Relaxed crystal structures

Y(OH)2Br (P21/m), relaxed in optB86b-vdW:
{"group": "P2_1/m", "cell": {"a": 6.254, "b": 3.672, "c": 6.869, "beta": 106.32}, "sites": [["Y", "2e", 0.2165, 0.25, 0.3955], ["O", "2e", 0.045, 0.25, 0.6551], ["O", "2e", 0.6051, 0.25, 0.4147], ["H", "2e", 0.1379, 0.25, 0.7964], ["H", "2e", 0.6223, 0.25, 0.2771], ["Br", "2e", 0.7253, 0.25, 0.9308]]}

Sr2CuO2Br (R-3m), relaxed in optB86b-vdW:
{"group": "R-3m", "cell": {"a": 4.03, "c": 28.316}, "sites": [["Cu", "3a", 0, 0, 0], ["O", "6c", 0, 0, 0.0639], ["Sr", "6c", 0, 0, 0.2469], ["Br", "3b", 0, 0, 0.5]]}

Ba2CuO2Br (R-3m), relaxed in optB86b-vdW:
{"group": "R-3m", "cell": {"a": 4.28, "c": 29.206}, "sites": [["Cu", "3a", 0, 0, 0], ["O", "6c", 0, 0, 0.0617], ["Ba", "6c", 0, 0, 0.248], ["Br", "3b", 0, 0, 0.5]]}

Sr2BN2Br (R-3m), relaxed in optB86b-vdW:
{"group": "R-3m", "cell": {"a": 4.098, "c": 26.544}, "sites": [["B", "3a", 0, 0, 0], ["N", "6c", 0, 0, 0.0508], ["Sr", "6c", 0, 0, 0.2516], ["Br", "3b", 0, 0, 0.5]]}

Si2H2BrCl (Pm), relaxed in optB86b-vdW:
{"group": "Pm", "cell": {"a": 5.356, "b": 3.95, "c": 6.091, "beta": 88.6}, "sites": [["Si", "1a", 0.119, 0, 0.029], ["Si", "1b", 0.8828, 0.5, 0.9916], ["Cl", "1a", 0.2741, 0, 0.3401], ["Br", "1b", 0.7367, 0.5, 0.6476], ["H", "1a", 0.3293, 0, 0.8626], ["H", "1b", 0.6613, 0.5, 0.1461]]}

Si2H2BrCl (Pm), relaxed in optB86b-vdW:
{"group": "Pm", "cell": {"a": 5.942, "b": 3.937, "c": 6.432, "beta": 119.12}, "sites": [["Si", "1a", 0.112, 0, 0], ["Si", "1b", 0.8863, 0.5, -0.0171], ["Cl", "1a", 0.4712, 0, 0.3056], ["Br", "1a", 0.183, 0, 0.6867], ["H", "1b", 0.8247, 0.5, 0.1827], ["H", "1b", 0.6447, 0.5, 0.7477]]}

K2InBrCl2 (Immm), relaxed in optB86b-vdW:
{"group": "Immm", "cell": {"a": 13.558, "b": 4.525, "c": 6.369}, "sites": [["In", "2a", 0, 0, 0], ["Br", "2c", 0.5, 0.5, 0], ["K", "4e", 0.3268, 0, 0], ["Cl", "4f", 0.1701, 0.5, 0]]}

Rb2InBrCl2 (Immm), relaxed in optB86b-vdW:
{"group": "Immm", "cell": {"a": 13.905, "b": 4.692, "c": 6.541}, "sites": [["In", "2a", 0, 0, 0], ["Br", "2c", 0.5, 0.5, 0], ["Rb", "4e", 0.3253, 0, 0], ["Cl", "4f", 0.1614, 0.5, 0]]}

RbIn2BrCl2 (Immm), relaxed in optB86b-vdW:
{"group": "Immm", "cell": {"a": 13.784, "b": 4.571, "c": 6.558}, "sites": [["Rb", "2a", 0, 0, 0], ["Br", "2c", 0.5, 0.5, 0], ["In", "4e", 0.3269, 0, 0], ["Cl", "4f", 0.1686, 0.5, 0]]}

Sb(OH)2Br (Fmm2), relaxed in optB86b-vdW:
{"group": "Fmm2", "cell": {"a": 9.617, "b": 5.886, "c": 8.31}, "sites": [["Sb", "4a", 0, 0, 0], ["Br", "4a", 0, 0, 0.5045], ["O", "8d", 0.1573, 0, 0.1487], ["H", "8d", 0.1271, 0, 0.2622]]}

Rb2InBrCl2 (Immm), relaxed in r2SCAN:
{"group": "Immm", "cell": {"a": 14.024, "b": 4.728, "c": 6.594}, "sites": [["In", "2a", 0, 0, 0], ["Br", "2c", 0.5, 0.5, 0], ["Rb", "4e", 0.3254, 0, 0], ["Cl", "4f", 0.161, 0.5, 0]]}

Rb2InBrCl2 (I4/mmm), relaxed in optB86b-vdW:
{"group": "I4/mmm", "cell": {"a": 4.633, "c": 19.781}, "sites": [["In", "2a", 0, 0, 0], ["Br", "2b", 0, 0, 0.5], ["Cl", "4e", 0, 0, 0.1648], ["Rb", "4e", 0, 0, 0.331]]}

Rb2InBrCl2 (P4/nmm), relaxed in optB86b-vdW:
{"group": "P4/nmm", "origin": 2, "cell": {"a": 4.636, "c": 19.755}, "sites": [["In", "2c", 0.25, 0.25, 0.0867], ["Cl", "2c", 0.25, 0.25, 0.2513], ["Rb", "2c", 0.25, 0.25, 0.4172], ["Cl", "2c", 0.25, 0.25, 0.5831], ["Rb", "2c", 0.25, 0.25, 0.7491], ["Br", "2c", 0.25, 0.25, 0.9215]]}
